Relaxed structures: Fm-3m CdF2(110) on Pnma CaTiO3(100)

2 cells of CdF2(110) on 1 of CaTiO3(100), with [001] along [001]; the film is strained by +0.2% and −0.3% in the plane and +0.1% along its normal. The learned potential PET-MAD placed the film on the substrate, for up to three pairs of terminations. DFT then relaxed up to 6 Å on each side of the interface, with the rest of the substrate held and the rest of the film rigid, and the same atoms of each slab alone.

The interface (14 Ca, 20 Cd, 40 F, 42 O and 14 Ti atoms), relaxed in r2SCAN+rVV10:
130
Lattice="5.3625 0 0 0 7.62 0 0 0 50.4" pbc="T T F"
O 3.659 0.098 6.543
O 3.659 3.716 6.539
O 0.365 1.906 7.195
Ca 2.693 5.717 7.298
O 5.293 5.716 7.42
Ti 5.133 0.077 7.491
Ti 5.133 3.736 7.489
Ca 2.589 1.908 7.615
O 1.648 4.031 8.561
O 1.648 7.401 8.561
O 4.328 0.264 9.113
O 4.329 3.547 9.113
Ca 0.031 5.715 9.947
O 2.291 1.906 10.089
Ti 2.605 3.816 10.151
O 3.076 5.715 10.247
Ti 2.604 7.617 10.15
Ca 5.276 1.905 10.474
O 1.119 4.124 11.317
O 1.119 7.306 11.317
O 3.803 0.304 11.762
O 3.803 3.506 11.762
Ca 2.637 5.715 12.679
O 0.408 1.905 12.805
Ti 0 0 12.904
Ti 0 3.81 12.904
O 4.954 5.715 13.003
Ca 2.725 1.905 13.129
O 1.559 4.114 14.047
O 1.559 7.316 14.047
O 4.24 0.304 14.484
O 4.24 3.506 14.484
Ca 0.044 5.715 15.402
O 2.273 1.905 15.527
Ti 2.681 0 15.626
Ti 2.681 3.81 15.626
O 3.089 5.715 15.725
Ca 5.319 1.905 15.851
O 1.122 4.114 16.769
O 1.122 7.316 16.769
O 3.803 0.304 17.206
O 3.803 3.506 17.206
Ca 2.637 5.715 18.124
O 0.408 1.905 18.249
Ti 0 0 18.348
Ti 0 3.81 18.348
O 4.954 5.715 18.447
Ca 2.725 1.905 18.573
O 1.531 4.109 19.482
O 1.565 7.33 19.469
O 4.214 3.534 19.938
O 4.248 0.292 19.964
Ca 0.032 5.671 20.761
O 2.295 1.899 20.95
Ti 2.746 0.003 21.092
Ti 2.691 3.802 21.123
Ca 0.005 1.961 21.213
O 3.057 5.723 21.194
O 0.993 4.075 22.126
O 1.008 7.306 22.06
O 3.646 3.552 22.722
O 3.638 0.268 22.788
O 0.256 1.876 23.555
Ti 0.103 7.579 23.565
Ti 0.027 3.848 23.731
Ca 2.682 5.708 23.731
O 4.941 5.736 23.884
Ca 2.65 1.992 24.241
O 1.56 3.956 24.735
O 1.53 7.526 24.754
F 4.366 3.314 25.403
F 2.612 5.703 26.703
F 2.305 1.918 26.767
Cd 1.055 3.952 26.788
Cd 1.259 7.506 26.843
F 5.301 5.812 27.21
F 5.211 0.501 28.479
F 5.008 3.619 28.57
Cd 3.659 5.655 28.628
Cd 3.541 1.956 28.697
F 2.289 3.853 28.726
F 2.48 7.588 28.788
Cd 0.901 0.059 30.536
F 4.932 5.792 30.459
F 2.191 1.948 30.567
F 4.886 1.954 30.626
Cd 0.881 3.846 30.561
F 2.236 5.737 30.58
F 2.22 0.045 32.45
F 4.902 0.045 32.45
Cd 3.561 1.95 32.45
F 2.22 3.855 32.45
F 4.902 3.855 32.45
Cd 3.561 5.76 32.45
Cd 0.88 0.045 34.355
F 2.22 1.95 34.355
F 4.902 1.95 34.355
Cd 0.88 3.855 34.355
F 2.22 5.76 34.355
F 4.902 5.76 34.355
F 2.22 0.045 36.259
F 4.902 0.045 36.259
Cd 3.561 1.95 36.259
F 2.22 3.855 36.259
F 4.902 3.855 36.259
Cd 3.561 5.76 36.259
Cd 0.88 0.045 38.163
F 2.22 1.95 38.163
F 4.902 1.95 38.163
Cd 0.88 3.855 38.163
F 2.22 5.76 38.163
F 4.902 5.76 38.163
Cd 3.561 1.949 40.031
Cd 3.561 5.759 40.031
F 2.216 0.045 40.065
F 4.904 0.043 40.062
F 2.216 3.855 40.065
F 4.904 3.853 40.062
F 2.196 1.949 41.915
F 4.924 1.95 41.916
F 2.196 5.759 41.915
F 4.924 5.76 41.916
Cd 0.877 0.044 42.046
Cd 0.877 3.854 42.046
Cd 3.563 1.949 43.704
Cd 3.563 5.759 43.704
F 2.29 0.044 43.894
F 4.83 0.041 43.894
F 2.29 3.854 43.894
F 4.83 3.851 43.894

The strained slab of Fm-3m CdF2(110) alone (20 Cd and 40 F atoms), relaxed in r2SCAN+rVV10:
60
Lattice="5.3625 0 0 0 7.62 0 0 0 30.24" pbc="T T F"
F 2.213 1.965 6.548
F 5.035 1.966 6.549
F 2.213 5.775 6.55
F 5.034 5.776 6.548
Cd 0.943 0.06 6.728
Cd 0.943 3.87 6.73
Cd 3.623 1.964 8.396
Cd 3.623 5.775 8.397
F 2.305 0.06 8.509
F 4.943 0.06 8.508
F 2.306 3.87 8.51
F 4.941 3.869 8.509
Cd 0.942 0.06 10.396
F 2.285 1.966 10.359
F 4.961 1.965 10.359
Cd 0.942 3.87 10.396
F 2.287 5.774 10.361
F 4.961 5.775 10.359
F 2.283 0.06 12.264
F 4.964 0.06 12.264
Cd 3.623 1.965 12.264
F 2.283 3.87 12.264
F 4.964 3.87 12.264
Cd 3.623 5.775 12.264
Cd 0.942 0.06 14.168
F 2.283 1.965 14.168
F 4.964 1.965 14.168
Cd 0.942 3.87 14.168
F 2.283 5.775 14.168
F 4.964 5.775 14.168
F 2.283 0.06 16.073
F 4.964 0.06 16.073
Cd 3.623 1.965 16.073
F 2.283 3.87 16.073
F 4.964 3.87 16.073
Cd 3.623 5.775 16.073
Cd 0.942 0.06 17.977
F 2.283 1.965 17.977
F 4.964 1.965 17.977
Cd 0.942 3.87 17.977
F 2.283 5.775 17.977
F 4.964 5.775 17.977
Cd 3.623 1.964 19.845
Cd 3.623 5.774 19.845
F 2.278 0.06 19.879
F 4.966 0.058 19.875
F 2.278 3.87 19.879
F 4.966 3.868 19.875
F 2.258 1.964 21.729
F 4.986 1.965 21.73
F 2.258 5.774 21.729
F 4.986 5.775 21.73
Cd 0.94 0.059 21.86
Cd 0.94 3.869 21.86
Cd 3.625 1.964 23.517
Cd 3.625 5.774 23.517
F 2.352 0.059 23.708
F 4.893 0.056 23.707
F 2.352 3.869 23.708
F 4.893 3.866 23.707
